Relaxed surfaces of CsTaO3 (C2/m)

Miller indices refer to the conventional cell with roughly a = 9.6 Å, b = 8.6 Å, c = 8.6 Å, beta = 95.9°. A slab's termination, or an adsorbate's site, needn't be the most stable one. Unless it was free, the lattice is the bulk crystal's, which may come from another functional.

A (110) slab (8 Cs, 24 O and 8 Ta atoms), relaxed in r2SCAN+rVV10 with the first 18 atoms held:
40
Lattice="6.4326 0 0 -0.6538 8.5171 0 0 0 28.5361" pbc="T T F"
O 5.201 4.723 11.858
Ta 0.757 4.342 12.288
Cs 1.272 0.098 12.498
O 2.489 3.536 12.514
Ta 4.353 2.796 12.751
O -0.113 2.659 12.895
O 3.963 1.085 13.219
Cs 3.606 6.549 13.162
O 0.733 5.279 13.968
O 4.33 3.677 14.568
O 1.1 7.871 15.318
Cs 1.457 2.407 15.374
O 5.176 6.297 15.641
Ta 0.71 6.16 15.785
Cs 4.445 0.341 16.038
O 2.574 5.42 16.022
Ta 4.306 4.614 16.248
O -0.138 4.233 16.678
O 5.264 2.962 8.312
Cs 2.2 2.09 8.564
O -0.278 5.703 8.977
O 1.895 7.523 9.103
Cs 4.686 8.357 9.166
O 3.285 4.919 9.358
Ta 1.546 5.815 9.595
Ta 5.113 4.058 9.719
O 0.684 3.819 10.317
O 4.421 2.53 10.783
O 1.384 6.091 11.43
O 3.68 2.865 17.106
O 0.642 6.426 17.754
O 4.379 5.137 18.219
Ta -0.05 4.898 18.817
Ta 3.517 3.141 18.941
O 1.778 4.037 19.178
Cs 0.377 0.599 19.37
O 3.168 1.433 19.433
O 5.341 3.252 19.559
Cs 2.863 6.866 19.972
O -0.201 5.994 20.224

A (001) slab (8 Cs, 24 O and 8 Ta atoms), relaxed in r2SCAN+rVV10:
40
Lattice="6.4326 0 0 -0.7155 6.3927 0 0 0 33.374" pbc="T T F"
Cs 0.826 1.26 8.656
O 1.762 3.984 9.162
Cs 4.127 2.052 10.315
O 2.03 0.034 10.738
O 5.805 4.386 10.714
Ta 1.338 4.445 10.851
O 1.328 2.572 11.597
O 3.174 4.622 11.69
O 5.828 0.493 11.995
Ta 4.917 4.877 12.421
Ta 1.402 0.842 12.47
O 0.484 5.264 12.876
O 3.134 1.088 13.251
O 4.994 3.13 13.258
Ta 4.998 1.269 14.008
O 4.346 5.692 14.145
O 0.534 1.361 14.169
Cs 2.094 3.826 14.579
O 4.605 1.619 15.746
Cs 5.094 4.395 16.649
Cs 1.93 0.828 16.725
O 2.42 3.604 17.628
Cs 4.931 1.397 18.795
O 0.058 3.862 19.205
O 1.963 5.924 19.229
Ta 2.026 3.955 19.366
O 2.031 2.093 20.116
O 3.891 4.135 20.123
O -0.607 6.352 20.498
Ta 5.622 4.381 20.904
Ta 2.107 0.347 20.953
O 1.196 4.73 21.379
O 3.851 0.601 21.684
O 5.697 2.651 21.777
Ta 5.687 0.778 22.523
O 4.995 5.189 22.636
O 1.22 0.837 22.66
Cs 2.897 3.171 23.059
O 5.263 1.24 24.212
Cs -0.234 3.964 24.718

A (31-2) slab (20 Cs, 60 O and 20 Ta atoms), relaxed in r2SCAN+rVV10 with the first 34 atoms held:
100
Lattice="10.2925 0 0 3.5346 13.2662 0 0 0 28.5599" pbc="T T F"
Cs 4.368 9.003 12.431
O 4.023 11.938 12.421
Ta 7.63 2.128 12.515
O 5.749 2.773 12.466
O 9.047 11.136 12.499
O 9.332 1.114 12.693
O 9.542 5.965 12.678
O 4.572 0.349 13.308
O 7.897 8.765 13.323
O 8.391 3.593 13.502
O 11.69 11.956 13.535
Ta 9.809 12.601 13.486
O 3.123 2.791 13.58
Cs 2.778 5.726 13.57
Ta 4.758 2.166 14.065
O 6.829 1.203 14.185
Cs 11.017 9.177 14.239
Cs 6.383 11.454 14.321
O 7.037 6.162 14.375
Ta 9.107 5.199 14.495
Cs 0.795 1.638 14.99
O 10.743 4.574 14.98
O 5.71 8.675 15.025
O 5.474 3.772 15.058
Ta 7.591 8.029 15.074
O 9.504 11.866 15.237
O 9.293 7.015 15.252
O 4.324 1.4 15.882
O 4.534 6.251 15.867
Ta 6.236 5.237 16.045
O 8.117 4.591 16.094
O 3.084 8.692 16.139
O 8.353 9.495 16.061
Cs 13.032 11.628 16.129
O 0.49 0.125 7.311
Cs 3.924 10.485 7.686
Cs 8.343 7.373 7.779
O 7.407 4.43 8.007
O 2.869 6.211 8.041
O 8.199 1.692 8.188
O 11.401 10.489 8.154
Cs 4.569 4.084 8.524
Ta 9.901 1.064 8.557
O 10.448 2.878 8.846
Ta 8.591 3.682 9.127
Cs 9.815 12.921 9.074
O 10.782 7.724 9.3
Ta 2.562 6.924 9.662
Ta 11.213 9.677 9.739
O 2.769 8.843 9.808
O 9.248 5.277 9.865
O 9.296 10.148 9.913
O 9.855 0.103 10.158
O 4.042 6.425 10.618
O 7.864 2.945 10.711
O 8.211 7.722 10.703
O 11.698 5.947 10.928
O 11.902 11.099 10.886
Ta 9.951 6.844 11.038
Cs 6.279 12.992 10.991
O 6.687 10.197 11.097
Ta 8.316 9.55 11.496
Cs 0.875 3.259 11.713
Cs 6.458 5.589 11.696
O 10.472 8.563 11.689
O 7.087 0.287 11.781
Ta 12.677 12.535 11.946
Ta 4.723 8.096 16.614
Cs 2.698 4.106 16.847
O 6.778 7.077 16.779
Cs 7.407 1.776 16.864
O 6.928 12.068 16.87
Ta 9.084 11.081 17.064
Ta 3.914 0.521 17.522
O 10.713 10.434 17.463
O 2.168 1.417 17.632
Cs 11.121 7.639 17.569
O 5.498 9.532 17.674
O 6.002 4.42 17.849
O 9.824 0.94 17.942
O 9.189 12.909 17.857
O 4.011 7.262 18.402
O 8.104 10.483 18.647
O 4.617 2.087 18.695
Ta 6.188 10.954 18.821
O 4.338 11.787 18.752
Ta 1.012 0.441 18.898
O 6.618 12.906 19.26
Ta 5.275 3.683 19.433
Cs 7.585 7.71 19.486
O 3.418 4.487 19.714
Cs 9.296 3.281 20.036
Ta 3.964 6.301 20.003
O 5.666 5.673 20.372
O 5.999 10.142 20.405
O 0.705 1.153 20.519
O 6.458 2.935 20.553
Cs 9.057 13.258 20.781
Cs 3.184 10.146 20.873
O 3.083 7.24 21.249

A (021) slab (12 Cs, 36 O and 12 Ta atoms), relaxed in r2SCAN+rVV10 with the first 24 atoms held:
60
Lattice="9.5897 0 0 3.9177 9.5177 0 0 0 27.495" pbc="T T F"
O 10.364 3.427 11.649
Cs 3.918 8.658 11.623
O 7.938 4.159 12.018
Cs 8.713 8.445 12.044
O 8.176 1.621 12.318
Ta 11.502 5.198 12.542
O 5.534 2.439 12.697
Cs 5.798 5.705 12.798
Ta 9.151 3.06 13.285
O 12.026 6.751 13.326
O 3.178 3.902 13.435
O 3.381 0.961 13.626
O 10.126 4.693 13.869
O 0.74 1.751 14.06
Ta 4.356 2.593 14.21
O 5.399 8.421 14.169
Cs 11.627 9.466 14.697
O 7.973 3.215 14.798
Ta 2.005 0.456 14.953
O 5.331 4.033 15.177
O 5.57 1.495 15.477
Cs 8.713 6.726 15.451
O 3.143 2.227 15.847
Cs 3.918 6.513 15.873
Cs 10.402 2.401 7.476
O 7.564 7.768 7.584
O 3.343 3.566 8.359
Cs 10.411 7.608 8.549
O 4.985 6.194 8.566
O 10.156 4.7 8.848
Ta 6.68 7.091 8.973
Ta 4.222 4.663 9.448
O 8.213 2.897 9.786
O 7.848 5.966 9.902
O 6.34 8.437 10.147
O 5.564 3.687 10.24
O 6.282 0.783 10.399
Ta 9.193 4.531 10.376
Cs 2.931 1.727 10.804
O 3.195 5.199 10.918
Ta 6.855 2.342 11.107
O 10.18 5.997 11.354
O 7.245 9.174 16.141
Ta 6.652 3.312 16.388
O 0.723 0.454 16.577
Cs 10.577 3.927 16.691
Ta 4.315 1.123 17.119
O 7.225 4.871 17.096
O 7.943 1.967 17.255
O 11.086 6.734 17.348
O 9.577 9.205 17.593
O 5.295 2.757 17.709
Ta 9.286 0.991 18.047
Ta 10.745 8.081 18.522
O 3.352 0.953 18.647
Cs 7.014 7.564 18.946
O 12.44 8.977 18.929
O 10.165 2.087 19.136
O 9.861 7.403 19.911
Cs 3.105 3.253 20.019

A (11-1) slab (8 Cs, 24 O and 8 Ta atoms), relaxed in r2SCAN+rVV10 with the first 18 atoms held:
40
Lattice="6.4326 0 0 0.0617 10.2923 0 0 0 27.7658" pbc="T T F"
O 6.32 0.962 11.678
Ta 4.353 1.159 11.65
O 2.489 1.886 11.922
O 5.201 3.225 12.143
Ta 0.757 2.659 12.245
O 1.341 4.536 12.547
Cs 4.507 7.487 12.709
Cs 1.519 9.52 13.468
O 4.33 0.724 13.622
O 0.733 2.353 14.144
Cs 3.606 3.849 14.298
Cs 0.618 5.882 15.057
O 3.784 8.834 15.219
Ta 4.306 0.419 15.521
O 6.356 10.145 15.622
O 2.574 1.191 15.844
Ta 0.71 1.918 16.116
O 5.176 2.116 16.087
Cs 2.281 2.997 7.982
O 5.191 4.052 8.209
Cs 1.317 9.499 9.823
O 4.391 2.154 9.941
Ta 5.098 3.998 9.979
O 3.239 4.87 10.202
O 0.654 3.43 10.314
O 6.131 5.766 10.363
Ta 1.506 5.427 10.919
O 3.974 9.804 11.042
O 1.86 7.097 11.545
O 3.265 6.273 16.221
O 1.151 3.566 16.724
Ta 3.619 7.943 16.846
O 5.427 7.604 17.402
O 4.471 9.94 17.452
O 1.886 8.499 17.564
O 0.672 0.924 17.825
Ta 6.459 9.371 17.786
Cs 3.808 3.871 17.943
O 6.367 9.318 19.557
Cs 2.783 0.081 19.784

A (13-2) slab (20 Cs, 60 O and 20 Ta atoms), relaxed in r2SCAN+rVV10 with the first 40 atoms held:
100
Lattice="10.2925 0 0 -3.6887 14.5498 0 0 0 29.5985" pbc="T T F"
Ta 2.663 0.63 12.626
O 6.153 11.707 12.596
O 0.712 3.783 12.877
Cs 5.847 7.792 12.857
O -1.788 13.444 12.956
O 4.544 0.206 13.116
O -0.187 8.668 13.122
O 2.07 9.891 13.145
Cs 3.832 4.72 13.238
Ta -2.504 11.604 13.38
Ta 1.884 8.068 13.885
Cs 9.529 0.402 14.027
O 8.818 4.916 14.149
O 7.603 9.781 14.12
O -0.433 11.004 14.143
O 1.168 6.228 14.309
O 2.357 1.339 14.388
Cs 3.826 11.88 14.409
Ta 0.406 4.492 14.639
O 3.52 7.965 14.669
O 6.192 5.713 14.929
Ta -0.987 9.185 14.96
Cs 5.886 1.797 15.19
O -2.938 12.338 15.21
O -1.749 7.449 15.289
O 0.894 8.761 15.449
O -0.148 2.673 15.456
O 2.108 3.897 15.478
Cs 0.182 13.276 15.571
Ta 7.827 5.61 15.713
Ta 1.923 2.073 16.218
Cs 5.879 8.957 16.361
O 7.642 3.786 16.453
O -0.394 5.01 16.476
O 5.168 13.472 16.483
O 1.207 0.234 16.642
Cs 3.864 5.886 16.742
O -1.293 9.895 16.722
O 3.558 1.97 17.003
Ta -3.244 13.048 16.972
Cs 6.917 1.916 7.899
Cs -0.418 4.911 7.941
O 4.204 1.055 8.076
O 6.855 5.072 8.33
O 1.159 6.933 9.167
O 2.088 2.285 9.469
O 4.195 6.488 9.472
Ta 5.575 5.099 9.596
Ta 3.878 1.6 9.735
O 4.904 3.353 9.664
Cs -2.657 13.045 10.037
O -0.448 3.287 10.291
Ta 2.446 6.488 10.305
O 5.77 0.835 10.388
O 0.773 9.604 10.625
O 2.093 4.741 10.712
Cs 3.576 10.415 10.7
O -0.3 14.514 10.773
Ta 1.148 2.939 11.089
O 6.39 5.409 11.178
Cs -0.987 6.452 11.579
O 1.304 12.156 11.648
Ta 1.787 14.001 11.678
O 0.911 1.147 11.773
O 3.2 2.348 11.817
O -1.505 10.979 11.779
Cs 7.637 2.901 12.041
O 2.437 7.354 11.978
Ta 0.336 10.401 12.156
O 3.429 13.965 12.424
O 2.594 14.262 17.175
Ta 9.375 3.277 17.443
O 7.274 6.323 17.62
Cs 2.074 10.777 17.558
O 0.924 2.698 17.82
O 6.512 11.329 17.782
O -1.492 12.53 17.826
Ta 4.236 14.226 17.921
O 8.408 1.522 17.95
Cs 0.406 7.225 18.02
O 3.322 8.268 18.42
Ta -1.729 10.739 18.509
O 6.323 13.714 18.826
Cs 6.136 3.263 18.899
O 7.619 8.936 18.887
O 8.939 4.073 18.973
O 3.942 12.842 19.21
Ta 7.265 7.189 19.294
O -0.133 10.39 19.307
Cs 2.076 0.632 19.562
O 4.807 10.325 19.935
Ta 5.834 12.077 19.863
Ta 4.137 8.578 20.002
O 5.516 7.189 20.126
O -2.669 11.393 20.129
O 8.553 6.745 20.431
O 2.856 8.605 21.269
O 5.508 12.623 21.522
Cs -0.163 8.766 21.657
Cs 2.794 11.761 21.7

A (011) slab (16 Cs, 48 O and 16 Ta atoms), relaxed in r2SCAN+rVV10 with the first 34 atoms held:
80
Lattice="9.5897 0 0 -0.8772 12.0728 0 0 0 28.9099" pbc="T T F"
O 6.276 0.658 12.101
O 8.176 2.782 12.239
Ta 4.356 4.881 12.581
Ta 6.707 7.144 12.555
Cs 8.713 10.717 12.78
Cs 2.915 1.483 12.933
O 5.534 3.394 12.901
O 7.973 5.632 12.991
Cs 1.003 7.544 12.959
Cs 3.918 10.382 13.112
Ta 6.8 1.883 13.337
Ta 9.151 4.145 13.311
O 5.331 6.245 13.653
O 7.231 8.368 13.79
O 3.178 4.548 14.065
O 8.176 0.777 14.226
O 0.775 2.701 14.163
O 7.938 3.279 14.746
O 0.537 5.204 14.684
O 5.534 1.432 14.845
O 0.604 9.685 15.12
O 2.504 11.808 15.257
Ta 9.151 1.835 15.599
Ta 1.912 4.098 15.573
Cs 3.918 7.671 15.798
O 0.74 0.348 15.919
O 3.178 2.586 16.009
Cs 5.798 4.498 15.977
Cs 6.832 10.509 15.951
Cs 8.713 7.336 16.13
Ta 4.356 1.099 16.329
Ta 1.128 10.909 16.355
O 0.537 3.198 16.671
O 2.436 5.322 16.808
Cs 5.38 6.177 6.996
O 8.01 6.767 8.154
O 2.878 10.87 8.473
O 5.204 7.968 8.944
O 0.196 9.233 9.011
Cs 3.512 1.625 9.205
O 1.456 3.64 9.176
O 3.354 5.906 9.259
Ta 8.96 7.541 9.453
Ta 1.88 9.989 9.676
Cs 5.82 10.592 9.707
Cs 7.888 4.016 9.789
O 0.712 6.394 9.919
Ta 2.049 4.861 10.348
Ta 4.346 7.221 10.359
O 2.937 8.698 10.516
O 7.978 7.738 11.033
O 1.518 11.196 10.978
O 5.597 5.817 11.089
O 3.456 3.787 11.157
O 5.356 8.309 11.731
O 0.757 4.522 11.849
O 3.114 6.257 11.814
O 7.955 1.459 17.061
O 4.722 11.796 17.096
O 2.479 9.744 17.179
O 3.115 0.163 17.821
O 5.257 2.194 17.753
O 6.318 6.857 17.932
O -0.143 10.315 17.877
O 4.899 9.355 18.394
Ta 6.664 1.119 18.562
Ta 3.489 10.832 18.551
O 7.123 11.659 18.991
Cs 0.824 1.965 19.121
Cs 2.016 7.461 19.203
Ta 5.955 8.065 19.234
Ta 8.465 10.512 19.456
O 5.359 0.075 19.651
O 7.257 2.34 19.734
Cs 5.201 4.355 19.705
O 7.64 8.821 19.899
O 2.631 10.085 19.966
O 4.958 7.183 20.437
O -0.175 11.286 20.756
Cs 2.456 11.876 21.914

A (310) slab (16 Cs, 48 O and 16 Ta atoms), relaxed in r2SCAN+rVV10 with the first 34 atoms held:
80
Lattice="8.5422 0 0 0.4924 13.7201 0 0 0 28.1553" pbc="T T F"
Cs 8.05 4.152 11.924
Ta 2.455 11.273 11.95
O 5.39 0.641 12.003
Ta 3.779 3.887 12.022
Cs 6.254 11.487 12.527
O 4.715 5.467 12.596
O 7.271 6.929 12.568
Cs 1.796 6.958 12.647
O 0.778 11.516 12.606
O 3.335 12.979 12.578
Ta 3.779 0.838 13.152
O 2.167 4.085 13.171
Ta 5.595 7.172 13.224
Cs 8.05 0.574 13.25
O 3.335 10.389 13.538
O 4.311 2.768 13.679
O 5.882 8.966 14.003
O 2.167 1.438 14.153
O 3.738 7.636 14.476
O 4.715 0.015 14.618
Ta 2.455 3.232 14.931
Cs 8.542 9.83 14.905
O 5.882 6.319 14.984
Ta 4.271 9.566 15.003
Cs 6.254 3.446 15.508
O 7.764 12.608 15.55
O 0.778 3.475 15.587
O 3.335 4.937 15.559
O 5.207 11.145 15.578
Cs 2.288 12.637 15.629
Ta 4.271 6.517 16.134
Cs 8.542 6.253 16.232
O 2.66 9.763 16.153
Ta 6.087 12.851 16.206
O 3.385 12.607 7.517
O 2.525 4.931 7.601
Cs 5.723 4.778 8.183
Cs 1.927 2.031 8.643
O 4.686 2.102 8.663
Cs 8.463 12.743 8.666
O 5.233 7.69 8.925
Ta 1.999 5.697 9.115
Ta 4.037 12.172 9.099
O 8.74 5.593 9.317
O 4.612 10.352 9.337
O 2.484 7.547 9.357
O 5.447 13.259 9.629
O 7.276 1.458 9.906
Ta 4.042 8.562 9.936
Cs 7.874 8.33 9.975
Ta 5.479 1.563 10.209
O 2.517 12.298 10.213
O 2.766 4.713 10.547
O 2.484 9.689 10.955
O 5.409 3.357 11.05
O 3.21 1.995 11.52
O 4.705 8.094 11.619
O 3.345 2.31 16.537
O 4.839 8.409 16.635
O 2.641 7.048 17.105
O 5.565 0.715 17.2
O 5.284 5.691 17.609
Ta 2.571 8.841 17.946
O 6.025 11.826 17.942
Ta 4.008 1.842 18.22
Cs 0.176 2.074 18.18
O 0.774 8.946 18.249
O 3.095 10.865 18.526
O 3.438 0.052 18.819
O 5.566 2.857 18.799
O 7.852 4.811 18.838
Ta 6.051 4.707 19.04
Ta 4.505 11.952 19.056
O 2.817 2.714 19.23
O 3.363 8.302 19.492
Cs 6.123 8.374 19.512
Cs 8.622 11.381 19.49
Cs 2.327 5.626 19.973
O 5.524 5.473 20.554
O 5.158 11.517 20.639

A (31-1) slab (16 Cs, 48 O and 16 Ta atoms), relaxed in r2SCAN+rVV10 with the first 30 atoms held:
80
Lattice="10.2925 0 0 3.1077 11.6989 0 0 0 27.95" pbc="T T F"
Cs 5.886 6.072 11.879
O 2.137 0.34 12.01
Ta 1.923 7.078 12.231
O 3.558 7.867 12.186
O 3.217 2.653 12.276
Ta 1.147 1.848 12.817
O 10.144 6.272 12.772
O 9.804 1.058 12.862
O 11.225 8.585 13.039
Cs 7.476 2.853 13.17
O 4.78 0.401 13.329
Cs 5.918 9.48 13.302
Ta 9.344 8.066 13.425
O 11.004 3.618 13.686
O 2.108 6.203 13.994
O 7.642 7.184 13.956
O 9.038 9.77 14.264
Ta 10.699 5.322 14.525
O 1.862 1.287 14.62
Cs 3.832 3.908 14.648
Cs 12.567 10.535 14.78
O 8.818 4.802 14.911
O 7.131 0.631 15.088
Ta 8.603 11.54 15.133
O 9.898 7.115 15.178
Ta 7.827 6.31 15.719
O 6.533 10.735 15.674
O 6.192 5.52 15.764
O 4.505 1.349 15.94
Cs 3.864 7.315 16.071
O 11.758 8.637 7.544
Cs 3.465 6.356 7.889
O 6.173 2.435 8.074
Cs 8.977 2.084 8.441
O 1.67 4.119 8.795
O 8.94 7.793 8.838
Ta 10.649 8.58 8.947
O 9.777 10.175 9.415
Ta 5.591 2.92 9.694
O 6.348 8.478 9.666
O 4.345 4.412 9.847
O 3.556 1.969 9.888
Ta 7.944 9.204 10.045
Cs 4.081 10.144 10.086
Cs 9.496 5.227 10.227
Ta 2.501 3.678 10.321
O 7.066 3.791 10.382
O 11.561 7.839 10.406
O 7.335 10.879 10.678
O 5.778 1.534 11.075
O 0.924 2.722 11.064
O 2.218 5.367 11.317
Ta 3.982 0.978 11.651
O 8.503 8.436 11.67
Cs 10.656 11.226 11.873
Cs 9.387 2.161 16.077
Ta 2.66 0.71 16.299
O 11.539 4.952 16.28
O 7.532 8.021 16.633
O 0.864 0.154 16.875
O 8.826 10.665 16.886
O 2.415 2.509 17.272
O 8.482 5.548 17.544
O 2.684 9.596 17.568
Ta 7.249 9.71 17.629
Cs 10.546 8.161 17.723
Cs 5.669 3.244 17.864
Ta 1.806 4.183 17.905
O 5.405 8.975 18.103
O 6.194 11.419 18.062
O 3.402 4.909 18.284
Ta 4.159 10.468 18.256
O 10.265 3.213 18.535
Ta 9.394 4.807 19.003
O 11.103 5.595 19.112
O 8.08 9.269 19.155
Cs 11.066 11.303 19.509
O 3.577 10.952 19.876
Cs 6.285 7.031 20.061
O 8.284 4.751 20.406

A (311) slab (16 Cs, 48 O and 16 Ta atoms), relaxed in r2SCAN+rVV10 with the first 30 atoms held:
80
Lattice="11.0797 0 0 -3.6461 11.5424 0 0 0 26.8464" pbc="T T F"
Cs -1.713 7.889 11.313
Cs 1.786 9.07 11.299
Ta 3.317 2.646 11.539
O 5.045 3.451 11.802
Ta 6.004 9.638 11.979
Ta 6.805 4.382 12.135
O -3.315 10.569 12.312
Ta -1.588 11.374 12.575
Cs -0.057 4.95 12.815
O 8.169 5.648 12.801
Cs 3.443 6.131 12.801
O 3.624 1.14 12.926
O 2.414 3.393 13.146
O 4.938 10.542 13.14
O 6.695 8.18 13.192
O 7.076 3.206 13.7
O 0.906 7.599 13.707
O -0.852 9.962 13.654
O 5.866 5.459 13.92
Cs 6.047 0.468 14.045
O 1.321 0.951 14.045
Cs 9.546 1.649 14.031
Ta 7.431 6.767 14.271
O -1.921 7.572 14.534
Ta 2.685 2.217 14.711
Ta -0.16 8.503 14.867
O 4.445 3.148 15.044
Ta 6.173 3.953 15.307
Cs 4.058 9.072 15.548
Cs 7.557 10.252 15.533
Cs 3.979 3.281 7.277
O 6.373 11.042 7.48
O 1.375 4.895 7.849
O 2.388 1.167 8.036
O 5.698 5.665 8.262
Cs 8.624 5.362 8.57
O 0.891 10.783 8.68
Ta 7.018 10.084 8.817
Cs 0.012 2.175 8.919
O 6.637 8.183 8.867
O -2.26 10.368 9.071
Ta 3.096 0.083 9.338
Ta 1.911 5.563 9.416
O 3.397 6.788 9.426
Cs 6.929 0.844 9.568
Ta 5.352 6.862 9.557
O 4.149 1.595 10.121
O 0.488 6.316 10.261
O 6.073 10.759 10.308
O 2.457 4.093 10.467
O 7.864 3.57 10.905
O 6.068 5.902 10.976
O 4.922 8.426 11.017
O -0.592 10.596 11.122
O 1.767 1.358 11.189
O 7.723 5.241 15.657
O 6.435 7.545 15.724
O 0.921 9.715 15.829
O 3.422 0.697 15.871
O 1.625 3.029 15.941
O 7.033 2.506 16.38
O -0.23 7.382 16.538
O 9.002 0.283 16.585
O 5.341 5.004 16.725
Cs 2.56 5.754 17.278
Ta 0.491 11.279 17.289
Ta 7.579 1.036 17.43
O 2.447 11.354 17.421
Ta 6.394 6.515 17.508
O 8.104 7.773 17.776
Cs 9.478 4.424 17.928
Ta -1.174 8.057 18.03
O -0.794 9.959 17.98
O 4.953 7.358 18.166
Cs 0.865 1.237 18.276
O 3.792 0.934 18.585
O 7.101 5.432 18.811
O 8.114 1.704 18.998
O -0.529 7.099 19.367
Cs 5.51 3.318 19.569

A (111) slab (12 Cs, 36 O and 12 Ta atoms), relaxed in r2SCAN+rVV10 with the first 20 atoms held:
60
Lattice="6.4326 0 0 -1.3693 10.9947 0 0 0 30.472" pbc="T T F"
O 5.201 4.299 13.13
Cs 3.606 6.543 13.134
O 4.438 1.884 13.547
Ta 0.757 4.238 13.702
O 1.1 8.87 14.123
Cs 3.791 10.092 14.137
O 2.489 3.712 14.354
O 0.733 5.976 14.527
Ta 4.353 3.248 14.975
O -0.113 3.219 15.173
O 5.176 7.775 15.299
Ta 0.71 7.747 15.497
O 4.33 5.019 15.945
O 2.574 7.282 16.118
Cs 1.272 0.903 16.335
O 3.963 2.125 16.349
Ta 4.306 6.757 16.77
O 0.625 9.111 16.925
Cs 1.457 4.452 17.338
O -0.138 6.695 17.342
O 0.811 0.228 7.482
Cs 5.015 2.147 7.961
Cs 4.443 5.871 8.735
Ta 1.643 0.268 9.046
O 4.021 8.564 9.105
O 2.07 10.621 9.055
O 1.792 4.992 9.238
O 1.611 2.045 9.533
Ta 3.645 10.003 10.116
O 5.922 3.711 10.301
O -0.782 10.335 10.298
Ta 1.46 3.828 10.56
O 5.011 1.025 10.887
O 3.308 3.331 11.184
Cs 0.539 7.707 11.203
O 3.022 9.228 11.613
Ta 5.023 2.712 11.786
O 1.328 5.116 12.007
O 0.584 2.671 12.37
Cs 2.168 0.434 12.611
Cs 2.895 10.561 17.861
O 4.479 8.324 18.102
O 3.735 5.879 18.465
Ta 0.04 8.282 18.686
O 2.041 1.767 18.859
Cs 4.524 3.288 19.269
O 1.756 7.664 19.288
O 0.052 9.97 19.585
Ta 3.603 7.167 19.912
O 5.845 0.66 20.174
O -0.859 7.284 20.171
Ta 1.418 0.992 20.356
O 3.452 8.949 20.939
O 3.272 6.003 21.234
O 2.994 0.373 21.417
O 1.042 2.431 21.367
Ta 3.42 10.727 21.426
Cs 0.621 5.124 21.737
Cs 0.048 8.847 22.511
O 4.252 10.767 22.99

A (20-1) slab (12 Cs, 36 O and 12 Ta atoms), relaxed in r2SCAN+rVV10:
60
Lattice="8.5763 0 0 -4.2881 9.3567 0 0 0 29.443" pbc="T T F"
O 0.084 6.744 7.829
Cs 0.505 1.549 7.891
O -0.954 3.749 8.619
O 1.632 4.152 8.898
Ta -0.056 5.462 9.044
Cs 3.98 6.191 9.12
O 4.866 3.352 9.535
O -1.739 5.639 10.01
Ta 6.473 3.617 10.264
O 7.092 1.753 10.527
O 1.534 1.873 10.605
O 1.02 5.832 10.605
Cs 4.274 0.714 10.741
Ta 1.654 3.795 10.761
O -0.042 3.618 11.567
O 4.366 8.926 11.558
Ta -0.056 1.343 11.843
O 3.079 4.239 11.885
O 5.823 4.082 12.06
Cs -1.863 7.103 12.465
Cs 2.166 7.279 12.688
O 7.178 1.422 13.296
O 1.321 1.618 13.302
O 4.32 1.883 13.441
Ta 4.447 4.142 13.431
O 4.467 5.901 13.878
Cs -0.134 4.167 14.309
O 2.871 3.68 14.583
O -1.413 9.123 14.624
Ta 2.664 1.748 14.668
Ta 5.913 1.586 14.775
O 5.702 3.567 14.818
O 1.418 9.01 14.859
Cs 4.422 8.524 15.134
O -0.179 6.789 15.565
O 4.257 1.451 16.002
Ta -0.159 8.548 16.012
O 7.255 1.715 16.141
O 1.398 1.912 16.147
Cs 2.122 5.412 16.755
Cs -2.425 5.588 16.978
O -1.535 8.608 17.383
Ta 0.056 1.991 17.6
O 1.209 8.452 17.557
O -0.078 3.764 17.885
O 4.33 9.073 17.876
Cs 4.302 2.62 18.702
Ta 2.634 8.895 18.682
O 7.042 1.461 18.838
O 3.268 6.858 18.838
O 1.484 1.581 18.915
Ta -2.185 9.073 19.179
O -2.549 7.051 19.433
O -0.578 9.338 19.908
Cs 0.308 6.499 20.323
Ta 4.345 7.229 20.399
O 2.656 8.539 20.545
O -3.334 8.941 20.823
Cs -0.505 1.785 21.552
O 4.204 5.947 21.614
